Relaxed structures: Fm-3m Al(100) on I41/amd MoB(001)

5 cells of Al(100) on 4 of MoB(001), with [031] along [010]; the film is strained by −0.9% and −0.9% in the plane and +1.2% along its normal. The learned potential PET-MAD placed the film on the substrate, for up to three pairs of terminations. DFT then relaxed up to 6 Å on each side of the interface, with the rest of the substrate held and the rest of the film rigid, and the same atoms of each slab alone.

The interface (Al30B24Mo24), relaxed in r2SCAN+rVV10:
78
Lattice="6.2301 0 0 0 6.2301 0 0 0 38.4" pbc="T T F"
B 1.558 0.004 7.65
B 4.673 0.004 7.65
B 1.558 3.119 7.65
B 4.673 3.119 7.65
Mo 0 1.559 7.979
Mo 3.115 1.559 7.979
Mo 0 4.674 7.979
Mo 3.115 4.674 7.979
Mo 1.557 0 9.88
Mo 4.672 0 9.88
Mo 1.557 3.115 9.88
Mo 4.672 3.115 9.88
B 3.113 1.557 10.511
B 6.228 1.557 10.511
B 3.113 4.672 10.511
B 6.228 4.672 10.511
B 1.556 1.558 11.583
B 4.671 1.558 11.583
B 1.556 4.673 11.583
B 4.671 4.673 11.583
Mo 3.114 0.002 12.283
Mo 6.229 0.002 12.283
Mo 3.114 3.117 12.283
Mo 6.229 3.117 12.283
Mo 1.558 1.558 14.053
Mo 4.671 1.56 14.053
Mo 1.558 4.674 14.062
Mo 4.671 4.675 14.062
B 3.113 0 14.781
B 6.228 0.003 14.769
B 0 3.115 14.769
B 3.115 3.118 14.781
B -0.001 1.559 15.797
B 3.114 1.559 15.799
B 3.114 4.674 15.821
B 6.229 4.674 15.808
Mo 1.543 0.019 16.492
Mo 4.683 0.021 16.492
Mo 1.546 3.097 16.491
Mo 4.686 3.099 16.491
Mo 3.115 4.674 18.343
Mo 3.115 1.558 18.365
Mo 0 4.674 18.357
Mo 0 1.559 18.501
B 1.585 3.123 18.791
B 4.666 3.145 18.794
B 1.563 6.203 18.797
B 4.645 6.224 18.797
Al 1.874 1.115 20.684
Al 4.373 2.003 20.681
Al 0.459 3.432 20.683
Al 5.793 5.922 20.681
Al 3.13 4.676 20.896
Al 0.012 1.562 22.742
Al 4.997 4.028 22.749
Al 1.259 5.324 22.748
Al 3.775 0.317 22.751
Al 2.481 2.806 22.751
Al 1.883 0.931 24.735
Al 4.372 2.192 24.736
Al 0.644 3.433 24.736
Al 5.612 5.92 24.736
Al 3.128 4.677 24.751
Al 3.751 0.316 26.747
Al 0.013 1.562 26.747
Al 2.505 2.808 26.747
Al 4.997 4.054 26.747
Al 1.259 5.3 26.747
Al 1.879 0.937 28.777
Al 4.371 2.183 28.777
Al 0.633 3.429 28.777
Al 3.125 4.675 28.777
Al 5.617 5.921 28.777
Al 3.749 0.314 30.82
Al 0.011 1.56 30.82
Al 2.503 2.806 30.82
Al 4.995 4.052 30.82
Al 1.257 5.298 30.82

The strained slab of Fm-3m Al(100) alone (Al30), relaxed in r2SCAN+rVV10:
30
Lattice="6.2301 0 0 0 6.2301 0 0 0 24" pbc="T T F"
Al 1.889 0.941 7.062
Al 4.381 2.187 7.062
Al 0.642 3.433 7.062
Al 3.135 4.679 7.062
Al 5.627 5.925 7.062
Al 3.758 0.318 9.063
Al 0.02 1.564 9.063
Al 2.512 2.81 9.063
Al 5.004 4.056 9.063
Al 1.266 5.302 9.063
Al 1.889 0.941 11.042
Al 4.381 2.187 11.042
Al 0.643 3.433 11.042
Al 3.135 4.679 11.042
Al 5.627 5.925 11.042
Al 3.758 0.318 13.015
Al 0.02 1.564 13.015
Al 2.512 2.81 13.015
Al 5.004 4.056 13.015
Al 1.266 5.302 13.015
Al 1.886 0.94 15.045
Al 4.378 2.186 15.045
Al 0.64 3.432 15.045
Al 3.132 4.678 15.045
Al 5.624 5.924 15.045
Al 3.756 0.316 17.088
Al 0.018 1.562 17.088
Al 2.51 2.808 17.088
Al 5.002 4.054 17.088
Al 1.264 5.3 17.088
